Relaxed surfaces of IrGaTi6 (Pm-3)

Miller indices refer to the conventional cell with roughly a = 5.0 Å. A slab's termination, or an adsorbate's site, needn't be the most stable one. Unless it was free, the lattice is the bulk crystal's, which may come from another functional.

A (100) slab (3 Ga, 3 Ir and 18 Ti atoms), relaxed in PBEsol with the first 8 atoms held:
24
Lattice="4.9779 0 0 0 4.9779 0 0 0 28.3642" pbc="T T F"
Ti 1.219 0 12.328
Ti 3.758 0 12.328
Ga 2.489 2.489 12.328
Ti 0 2.489 13.597
Ir 0 0 14.817
Ti 2.489 1.219 14.817
Ti 2.489 3.758 14.817
Ti 0 2.489 16.036
Ga 2.489 2.489 7.364
Ti 1.292 0 7.502
Ti 3.686 0 7.502
Ti 0 2.489 8.493
Ir 0 0 9.847
Ti 2.489 1.237 9.839
Ti 2.489 3.741 9.839
Ti 0 2.489 11.059
Ti 1.216 0 17.27
Ti 3.762 0 17.27
Ga 2.489 2.489 17.292
Ti 0 2.489 18.591
Ir 0 0 19.747
Ti 2.489 1.224 19.739
Ti 2.489 3.754 19.739
Ti 0 2.489 20.904

A (100) slab (6 Ga, 6 Ir and 36 Ti atoms), relaxed in PBEsol:
48
Lattice="4.9779 0 0 0 9.9558 0 0 0 29.6337" pbc="T T F"
Ga 2.489 7.467 7.44
Ti 0 6.168 7.691
Ti 0 8.765 7.691
Ti 2.489 4.984 8.685
Ti 2.489 9.949 8.685
Ir 0 0.03 9.812
Ir 0 4.948 9.812
Ti 1.235 2.489 9.861
Ti 3.743 2.489 9.861
Ti 1.231 7.467 9.884
Ti 3.747 7.467 9.884
Ti 2.489 -0.001 11.056
Ti 2.489 4.979 11.056
Ti 0 1.228 12.308
Ga 2.489 2.489 12.309
Ti 0 3.75 12.308
Ti 0 6.192 12.374
Ga 2.489 7.467 12.363
Ti 0 8.741 12.374
Ti 2.489 0.011 13.577
Ti 2.489 4.967 13.577
Ir 0 0 14.817
Ti 1.223 2.489 14.788
Ti 3.755 2.489 14.788
Ir 0 4.978 14.817
Ti 1.223 7.467 14.845
Ti 3.755 7.467 14.845
Ti 2.489 4.989 16.057
Ti 2.489 9.945 16.057
Ti 0 1.215 17.26
Ga 2.489 2.489 17.27
Ti 0 3.763 17.26
Ti 0 6.206 17.326
Ga 2.489 7.467 17.325
Ti 0 8.728 17.326
Ti 2.489 0.001 18.577
Ti 2.489 4.977 18.577
Ti 1.231 2.489 19.75
Ti 3.747 2.489 19.75
Ir 0 5.008 19.822
Ti 1.235 7.467 19.773
Ti 3.743 7.467 19.773
Ir 0 9.926 19.822
Ti 2.489 0.006 20.949
Ti 2.489 4.971 20.949
Ti 0 1.19 21.942
Ti 0 3.788 21.942
Ga 2.489 2.489 22.194

A (210) slab (10 Ga, 10 Ir and 60 Ti atoms), relaxed in PBEsol:
80
Lattice="9.9558 0 0 0 11.1309 0 0 0 25.8309" pbc="T T F"
Ir 0 11.057 7.739
Ti 0 4.681 8.083
Ti 4.978 4.658 8.118
Ti 2.367 0.485 8.371
Ti 7.589 0.485 8.371
Ga 2.489 3.368 8.446
Ga 7.467 3.368 8.446
Ti 2.491 6.116 8.562
Ti 7.465 6.116 8.562
Ti 1.236 8.854 8.616
Ti 3.722 8.863 8.582
Ti 6.234 8.863 8.582
Ti 8.72 8.854 8.616
Ti 0 2.266 9.113
Ti 4.978 2.272 9.095
Ir 0 6.674 9.547
Ir 4.978 6.699 9.538
Ti 4.978 0.058 10.075
Ti 0 0.051 10.195
Ti 2.51 1.663 10.638
Ti 7.445 1.663 10.638
Ti 1.233 4.467 10.655
Ti 3.757 4.475 10.675
Ti 6.199 4.475 10.675
Ti 8.722 4.467 10.655
Ti 2.509 7.25 10.68
Ti 7.447 7.25 10.68
Ga 2.487 10.038 10.697
Ga 7.469 10.038 10.697
Ti 4.978 8.912 11.241
Ti 0 8.881 11.336
Ir 0 2.249 11.824
Ir 4.978 2.246 11.765
Ti 0 6.709 12.362
Ti 4.978 6.718 12.4
Ti 3.757 0.001 12.88
Ti 6.199 0.001 12.88
Ti 2.474 2.77 12.881
Ti 7.482 2.77 12.881
Ga 2.489 5.565 12.915
Ga 7.467 5.565 12.915
Ti 2.504 8.361 12.95
Ti 7.452 8.361 12.95
Ti 1.221 -0.001 12.951
Ti 8.735 -0.001 12.951
Ti 0 4.413 13.431
Ti 4.978 4.421 13.469
Ir 4.978 8.881 14.007
Ir 0 8.885 14.066
Ti 4.978 2.25 14.495
Ti 0 2.219 14.59
Ga 2.491 1.093 15.134
Ga 7.465 1.093 15.134
Ti 2.469 3.88 15.151
Ti 7.487 3.88 15.151
Ti 1.221 6.656 15.156
Ti 3.745 6.664 15.176
Ti 6.211 6.664 15.176
Ti 8.735 6.656 15.156
Ti 2.468 9.468 15.193
Ti 7.488 9.468 15.193
Ti 4.978 11.079 15.635
Ti 0 11.073 15.756
Ir 0 4.432 16.293
Ir 4.978 4.457 16.284
Ti 0 8.859 16.736
Ti 4.978 8.865 16.718
Ti 1.256 2.268 17.248
Ti 3.742 2.276 17.215
Ti 6.213 2.276 17.215
Ti 8.699 2.268 17.248
Ti 2.487 5.015 17.269
Ti 7.468 5.015 17.269
Ga 2.489 7.763 17.385
Ga 7.467 7.763 17.385
Ti 2.611 10.646 17.46
Ti 7.344 10.646 17.46
Ti 0 6.473 17.713
Ti 4.978 6.45 17.748
Ir 4.978 0.073 18.092

A (110) slab (6 Ga, 6 Ir and 36 Ti atoms), relaxed in PBEsol:
48
Lattice="7.0398 0 0 0 9.9558 0 0 0 25.2597" pbc="T T F"
Ti 5.057 6.058 7.715
Ti 5.057 8.876 7.715
Ti 2.714 2.489 8.345
Ti 1.116 4.992 8.31
Ti 2.674 7.467 8.304
Ti 1.116 9.941 8.31
Ga 0.074 2.489 9.028
Ga 7.023 7.467 9.04
Ir 3.465 0.033 9.167
Ir 3.465 4.944 9.167
Ti 4.409 2.489 9.96
Ti 6.178 4.982 9.978
Ti 4.418 7.467 10.028
Ti 6.178 9.952 9.978
Ti 1.754 1.23 10.842
Ti 1.754 3.748 10.842
Ti 1.702 6.206 10.879
Ti 1.702 8.727 10.879
Ti 6.18 2.489 11.691
Ti 4.437 0.001 11.766
Ti 4.437 4.977 11.766
Ti 6.183 7.467 11.792
Ir 0 0 12.63
Ga 3.538 2.489 12.607
Ir 0 4.978 12.63
Ga 3.502 7.467 12.652
Ti 0.856 2.489 13.467
Ti 2.602 4.979 13.494
Ti 2.602 9.955 13.494
Ti 0.86 7.467 13.569
Ti 5.338 1.229 14.38
Ti 5.338 3.749 14.38
Ti 5.286 6.208 14.418
Ti 5.286 8.725 14.418
Ti 2.622 2.489 15.232
Ti 0.862 0.004 15.281
Ti 0.862 4.974 15.281
Ti 2.631 7.467 15.3
Ir 3.575 5.011 16.092
Ir 3.575 9.922 16.092
Ga 0.017 2.489 16.22
Ga 6.966 7.467 16.232
Ti 5.924 0.014 16.95
Ti 5.924 4.964 16.95
Ti 4.326 7.467 16.915
Ti 4.366 2.489 16.956
Ti 1.983 1.08 17.545
Ti 1.983 3.898 17.545

A (111) slab (8 Ga, 8 Ir and 48 Ti atoms), relaxed in PBEsol:
64
Lattice="7.0398 0 0 0 12.1933 0 0 0 26.1959" pbc="T T F"
Ga 6.992 0.005 7.505
Ti 4.214 0.133 8.11
Ti 1.498 2.305 8.09
Ti 4.832 3.436 8.106
Ti 0.681 6.363 8.107
Ti 5.2 8.517 8.12
Ti 1.191 9.72 8.103
Ir 0.014 4.105 8.964
Ir 3.503 10.124 9.014
Ti 2.718 4.595 9.44
Ti 1.686 0.065 9.545
Ti 5.244 6.14 9.45
Ti 2.628 7.558 9.461
Ti 6.119 1.45 9.552
Ti 6.222 10.683 9.56
Ga 3.502 2.033 10.091
Ga 0.013 8.129 10.126
Ti 0.883 2.52 10.948
Ti 5.207 4.101 10.92
Ti 0.938 5.622 10.917
Ti 4.412 8.558 10.938
Ti 1.735 10.172 10.96
Ti 4.422 11.717 10.977
Ir 3.519 6.098 11.638
Ir 7.037 0.002 11.696
Ti 2.632 0.537 12.396
Ti 5.242 2.032 12.389
Ti 2.655 3.569 12.374
Ti 6.153 6.628 12.382
Ti 1.761 8.096 12.389
Ti 6.196 9.631 12.401
Ga 7.025 4.079 13.084
Ga 3.535 10.146 13.112
Ti 5.318 0 13.807
Ti 0.888 1.495 13.8
Ti 4.363 4.595 13.795
Ti 1.759 6.13 13.807
Ti 4.407 7.598 13.813
Ti 0.865 10.656 13.822
Ir 3.523 2.031 14.5
Ir 0.001 8.128 14.558
Ti 6.138 2.508 15.219
Ti 1.785 4.053 15.235
Ti 2.637 11.706 15.247
Ti 6.148 5.668 15.258
Ti 2.581 8.603 15.279
Ti 5.352 10.125 15.276
Ga 0.018 -0.001 16.105
Ga 3.506 6.096 16.07
Ti 4.441 0.582 16.644
Ti 4.338 3.543 16.636
Ti 1.834 1.967 16.651
Ti 0.892 6.667 16.735
Ti 5.316 8.085 16.746
Ti 0.802 9.63 16.756
Ir 0.017 4.101 17.182
Ir 3.506 10.12 17.232
Ti 6.345 1.899 18.086
Ti 2.329 4.506 18.093
Ti 5.36 5.709 18.076
Ti 2.839 7.863 18.089
Ti 5.728 10.79 18.09
Ti 2.022 11.92 18.106
Ga 3.568 2.028 18.691

A (211) slab (6 Ga, 6 Ir and 36 Ti atoms), relaxed in PBEsol:
48
Lattice="7.0398 0 0 0 8.622 0 0 0 25.8976" pbc="T T F"
Ti 5.577 6.503 7.483
Ti 1.042 2.418 7.59
Ti 5.286 3.536 7.829
Ti 1.934 7.736 7.794
Ga 3.592 1.375 7.953
Ir 3.383 5.623 8.069
Ti 0.732 5.12 8.339
Ti 6.247 0.727 8.404
Ti 2.676 3.6 9.405
Ti 4.353 7.93 9.532
Ti 1.778 0.706 9.837
Ga 7.025 7.193 9.844
Ir 0.023 2.892 9.868
Ti 5.33 4.99 9.93
Ti 4.493 2.153 10.413
Ti 2.627 6.475 10.404
Ti 6.218 0.728 11.403
Ti 0.862 5.005 11.397
Ti 1.779 2.152 11.896
Ga 3.519 4.31 11.943
Ir 3.531 0.029 11.956
Ti 5.333 6.453 11.992
Ti 6.191 3.59 12.437
Ti 0.937 7.893 12.445
Ti 4.369 2.158 13.461
Ti 2.583 6.477 13.453
Ir 7.029 5.719 13.941
Ti 5.227 7.917 13.906
Ga 0.001 1.438 13.954
Ti 1.741 3.596 14.002
Ti 2.657 0.743 14.5
Ti 4.342 5.02 14.495
Ti 6.067 3.594 15.485
Ti 0.893 7.895 15.493
Ti 5.229 0.758 15.967
Ir 3.497 2.856 16.029
Ti 1.742 5.042 16.06
Ga 3.535 7.176 16.053
Ti 6.207 6.44 16.365
Ti 0.844 2.148 16.492
Ti 4.312 5.021 17.493
Ti 2.788 0.628 17.558
Ir 0.137 0.125 17.828
Ga 6.968 4.373 17.944
Ti 5.273 2.212 18.069
Ti 1.586 6.634 18.104
Ti 2.478 3.33 18.307
Ti 4.982 7.867 18.415

A (321) slab (8 Ga, 8 Ir and 48 Ti atoms), relaxed in PBEsol:
64
Lattice="8.622 0 0 2.874 10.7535 0 0 0 24.6646" pbc="T T F"
Ti 3.501 1.553 7.488
Ti 7.949 9.691 7.577
Ti 1.002 0.215 7.791
Ga 1.322 2.989 7.754
Ti 7.737 4.695 7.942
Ti 2.28 5.513 7.865
Ir 5.774 3.049 8.052
Ti 6.346 7.616 8.071
Ti 3.427 8.105 8.703
Ti 5.055 5.606 8.793
Ti 9.251 7.26 8.847
Ir 5.755 9.964 8.973
Ga 10.121 9.973 9.015
Ti 7.95 1.884 9.151
Ti 5.069 0.982 9.349
Ti 3.637 3.641 9.421
Ti 2.144 1.676 9.999
Ti 9.3 4.422 9.959
Ir 2.853 6.131 10.266
Ga 7.187 6.159 10.309
Ti 7.908 8.848 10.261
Ti 6.505 3.474 10.395
Ti 5.042 7.908 10.63
Ti 3.621 10.495 10.624
Ti 10.721 8.576 11.292
Ti 6.46 0.52 11.39
Ga 4.317 2.305 11.707
Ir 8.648 2.296 11.692
Ti 6.51 10.34 11.681
Ti 5.042 5.024 11.768
Ti 9.328 6.714 11.939
Ti 2.112 4.029 11.982
Ti 7.916 4.808 12.726
Ti 6.51 7.493 12.682
Ti 3.58 6.497 12.896
Ti 2.112 1.181 12.984
Ga 4.305 9.217 12.958
Ir 8.596 9.225 12.973
Ti 7.91 0.248 13.275
Ti 6.523 2.946 13.373
Ti 5.001 1.026 14.041
Ti 3.58 3.614 14.035
Ti 10.738 8.047 14.27
Ti 9.336 2.674 14.403
Ga 1.435 5.362 14.356
Ir 5.769 5.391 14.399
Ti 7.944 7.099 14.705
Ti 6.478 9.845 14.665
Ti 4.985 7.881 15.243
Ti 3.553 10.54 15.315
Ti 9.293 9.637 15.513
Ga 7.123 1.548 15.649
Ir 2.867 1.557 15.691
Ti 7.993 4.262 15.818
Ti 3.567 5.915 15.872
Ti 5.195 3.416 15.961
Ti 2.276 3.906 16.593
Ir 2.848 8.472 16.613
Ti 9.507 6.826 16.722
Ti 6.342 6.009 16.8
Ti 4.746 0.553 16.874
Ga 7.3 8.532 16.911
Ti 0.673 1.83 17.088
Ti 5.121 9.968 17.176

A (312) slab (8 Ga, 8 Ir and 48 Ti atoms), relaxed in PBEsol:
64
Lattice="8.622 0 0 -2.874 10.7535 0 0 0 24.7181" pbc="T T F"
Ti 4.777 9.063 7.474
Ti 1.077 1.029 7.662
Ti 3.633 5.473 7.725
Ga -1.53 7.636 7.833
Ti 2.103 10.403 7.784
Ti 0.66 5.989 7.948
Ir 2.712 7.748 7.94
Ti -0.638 3.25 8.153
Ti 4.838 2.508 8.613
Ti 6.532 5.119 8.804
Ga 7.191 0.735 8.909
Ti 2.106 3.548 8.919
Ti 0.671 8.831 9.034
Ir 2.988 0.768 9.078
Ti -2.242 9.737 9.42
Ti 5.047 7.114 9.54
Ti 2.085 6.283 10.066
Ti 3.58 9.039 10.064
Ti 0.715 1.915 10.305
Ga 4.278 4.609 10.31
Ir 0.023 4.597 10.35
Ti -0.689 7.255 10.394
Ti 6.443 2.84 10.642
Ti 5.055 0.25 10.69
Ti 3.6 2.12 11.314
Ti -0.725 10.16 11.358
Ti 7.87 0.377 11.694
Ti 6.492 5.755 11.718
Ga 1.436 8.443 11.727
Ir 5.754 8.44 11.741
Ti 2.132 4.053 12.002
Ti 3.587 6.69 12.102
Ti -0.713 3.296 12.616
Ti 0.742 5.932 12.716
Ga 1.438 1.543 12.991
Ir 5.742 1.546 12.977
Ti 5.004 4.23 13
Ti 3.626 9.608 13.024
Ti -0.726 7.866 13.404
Ti 0.725 10.578 13.36
Ti -2.181 9.735 14.028
Ti 5.053 7.146 14.076
Ti 3.563 2.731 14.324
Ga -1.404 5.376 14.409
Ir 2.851 5.388 14.368
Ti 2.159 8.071 14.413
Ti 7.916 0.946 14.654
Ti 0.789 3.702 14.652
Ti 6.449 2.871 15.178
Ti 5.116 0.249 15.298
Ir -0.114 9.218 15.64
Ti 2.203 1.154 15.684
Ti 0.768 6.437 15.799
Ga 4.305 9.25 15.809
Ti 4.964 4.866 15.914
Ti -1.964 7.477 16.105
Ti 3.512 6.735 16.565
Ir 0.162 2.237 16.778
Ti 2.214 3.996 16.77
Ga 4.404 2.35 16.885
Ti -2.103 10.335 16.934
Ti -0.759 4.513 16.993
Ti 1.797 8.957 17.056
Ti 6.718 0.922 17.244

A (201) slab (10 Ga, 10 Ir and 60 Ti atoms), relaxed in PBEsol:
80
Lattice="4.9779 0 0 0 22.2618 0 0 0 25.8309" pbc="T T F"
Ga 2.489 1.199 7.481
Ti 2.489 19.102 7.941
Ti 2.489 7.978 7.968
Ti 0 0.411 8.258
Ti 0 11.62 8.387
Ti 0 6.484 8.45
Ir 0 8.971 8.548
Ti 0 17.522 8.465
Ti 1.246 3.279 8.618
Ti 3.732 3.279 8.618
Ir 0 20.023 8.567
Ti 1.195 14.395 8.698
Ti 3.783 14.395 8.698
Ti 2.489 21.138 9.037
Ti 2.489 9.968 9.06
Ga 2.489 5.633 9.471
Ga 2.489 16.749 9.491
Ti 2.489 1.08 10.15
Ti 2.489 12.197 10.126
Ti 0 5.084 10.62
Ir 0 2.204 10.703
Ti 1.226 7.779 10.714
Ti 3.752 7.779 10.714
Ti 0 10.633 10.682
Ir 0 13.318 10.741
Ti 0 16.224 10.677
Ti 1.223 18.927 10.701
Ti 3.755 18.927 10.701
Ti 0 21.8 10.678
Ti 2.489 3.376 11.22
Ti 2.489 14.499 11.239
Ga 2.489 10.007 11.834
Ga 2.489 21.146 11.825
Ti 2.489 5.623 12.335
Ti 2.489 16.755 12.357
Ti 1.225 1.124 12.91
Ti 3.753 1.124 12.91
Ti 0 3.905 12.861
Ir 0 6.679 12.915
Ti 1.225 12.233 12.921
Ti 3.753 12.233 12.921
Ti 0 15.01 12.879
Ir 0 17.809 12.915
Ti 0 9.452 12.97
Ti 0 20.609 12.952
Ti 2.489 7.734 13.496
Ti 2.489 18.864 13.474
Ga 2.489 3.35 13.997
Ga 2.489 14.473 14.006
Ti 2.489 9.981 14.611
Ti 2.489 21.12 14.592
Ir 0 0.039 15.09
Ti 0 2.724 15.149
Ti 1.226 5.578 15.117
Ti 3.752 5.578 15.117
Ir 0 11.153 15.128
Ti 1.223 16.692 15.13
Ti 3.755 16.692 15.13
Ti 0 8.273 15.211
Ti 0 13.819 15.153
Ti 0 19.395 15.154
Ti 2.489 1.16 15.705
Ti 2.489 12.277 15.681
Ga 2.489 18.869 16.34
Ga 2.489 7.724 16.36
Ti 2.489 3.389 16.771
Ti 2.489 14.481 16.794
Ti 1.195 21.224 17.132
Ti 3.783 21.224 17.132
Ti 1.246 10.078 17.213
Ti 3.732 10.078 17.213
Ir 0 4.386 17.283
Ir 0 15.596 17.263
Ti 0 1.737 17.444
Ti 0 6.874 17.381
Ti 0 18.097 17.366
Ti 0 12.946 17.573
Ti 2.489 5.379 17.863
Ti 2.489 16.517 17.89
Ga 2.489 12.158 18.35

A (221) slab (14 Ga, 14 Ir and 84 Ti atoms), relaxed in PBEsol:
112
Lattice="7.0398 0 0 0 21.1194 0 0 0 26.3484" pbc="T T F"
Ti 6.33 2.226 7.451
Ti 0.989 7.189 7.549
Ir 6.902 4.646 7.732
Ti 1.774 0.245 8.021
Ti 5.591 10.732 8.006
Ti 4.31 4.43 8.092
Ga 3.535 7.082 8.235
Ti 2.457 9.628 8.253
Ti 0.692 15.136 8.314
Ga 7.034 17.743 8.302
Ti 5.769 20.249 8.294
Ti 1.735 2.818 8.676
Ti 5.387 13.448 8.722
Ti 2.721 17.631 8.944
Ti 4.353 1.571 8.983
Ti 6.169 6.71 8.996
Ti 0.921 12.201 8.991
Ir 0.136 9.285 9.065
Ir 3.463 20.032 9.291
Ti 5.296 15.909 9.416
Ti 1.783 5.161 9.477
Ga 3.559 11.72 9.731
Ti 2.645 14.485 9.772
Ga 6.968 1.136 9.863
Ti 6.072 3.769 9.897
Ti 4.385 9.095 9.893
Ti 0.758 19.661 9.969
Ti 1.81 7.584 10.278
Ti 5.299 18.232 10.367
Ti 4.413 6.135 10.647
Ti 6.194 11.433 10.624
Ir 0.016 14.111 10.603
Ti 2.583 0.92 10.738
Ir 3.517 3.504 10.688
Ti 0.884 16.742 10.656
Ti 1.803 9.992 11.035
Ti 5.234 20.524 11.199
Ti 4.408 13.823 11.419
Ga 7.038 5.84 11.517
Ti 6.163 8.498 11.464
Ga 3.502 16.474 11.476
Ti 0.875 3.199 11.586
Ti 2.517 19.053 11.614
Ti 1.795 12.397 11.823
Ti 5.235 1.779 11.986
Ti 2.665 5.541 12.323
Ir 3.539 8.203 12.31
Ti 4.4 10.917 12.328
Ti 6.162 16.146 12.338
Ti 0.797 0.333 12.446
Ir 6.997 18.739 12.456
Ti 1.759 14.676 12.694
Ti 5.276 4.073 12.78
Ti 0.904 7.903 13.145
Ga 0.052 10.57 13.099
Ti 6.206 13.24 13.07
Ti 2.616 2.656 13.204
Ga 3.468 21.109 13.25
Ti 4.354 18.439 13.278
Ti 5.283 6.487 13.568
Ti 1.761 17.003 13.655
Ti 2.723 10.227 13.903
Ir 3.563 12.94 13.892
Ir 7.021 2.357 14.038
Ti 0.855 5.019 14.025
Ti 4.398 15.534 14.01
Ti 6.16 20.763 14.02
Ti 5.324 8.78 14.362
Ti 1.725 19.282 14.525
Ti 1.003 12.626 14.734
Ga 3.522 4.72 14.831
Ti 2.644 7.361 14.762
Ti 4.396 2.062 14.884
Ga 0.018 15.205 14.872
Ti 6.152 17.856 14.93
Ti 5.326 11.156 15.149
Ti 1.717 0.568 15.314
Ti 0.937 9.639 15.61
Ti 6.147 4.425 15.701
Ir 0.003 7.056 15.66
Ti 2.636 14.937 15.693
Ir 3.504 17.568 15.745
Ti 4.365 20.247 15.725
Ti 5.26 13.447 15.981
Ti 1.709 2.975 16.071
Ti 2.762 12.018 16.379
Ti 6.175 1.465 16.455
Ti 4.488 6.791 16.452
Ga 3.592 9.423 16.486
Ti 0.874 17.194 16.577
Ga 7 19.96 16.617
Ti 1.737 5.398 16.871
Ti 5.264 15.77 16.933
Ir 0.057 11.647 17.058
Ir 3.383 1.275 17.283
Ti 4.391 3.849 17.353
Ti 6.207 8.988 17.365
Ti 0.799 14.048 17.404
Ti 2.599 19.478 17.357
Ti 5.172 18.232 17.626
Ti 1.785 7.742 17.672
Ga 3.525 13.936 18.047
Ti 2.828 16.543 18.035
Ti 1.063 0.932 18.095
Ga 7.025 3.478 18.114
Ti 4.791 11.43 18.054
Ti 6.249 6.13 18.256
Ti 1.746 10.315 18.328
Ti 4.969 20.947 18.342
Ir 3.658 5.914 18.617
Ti 2.531 3.371 18.8
Ti 4.23 8.333 18.897
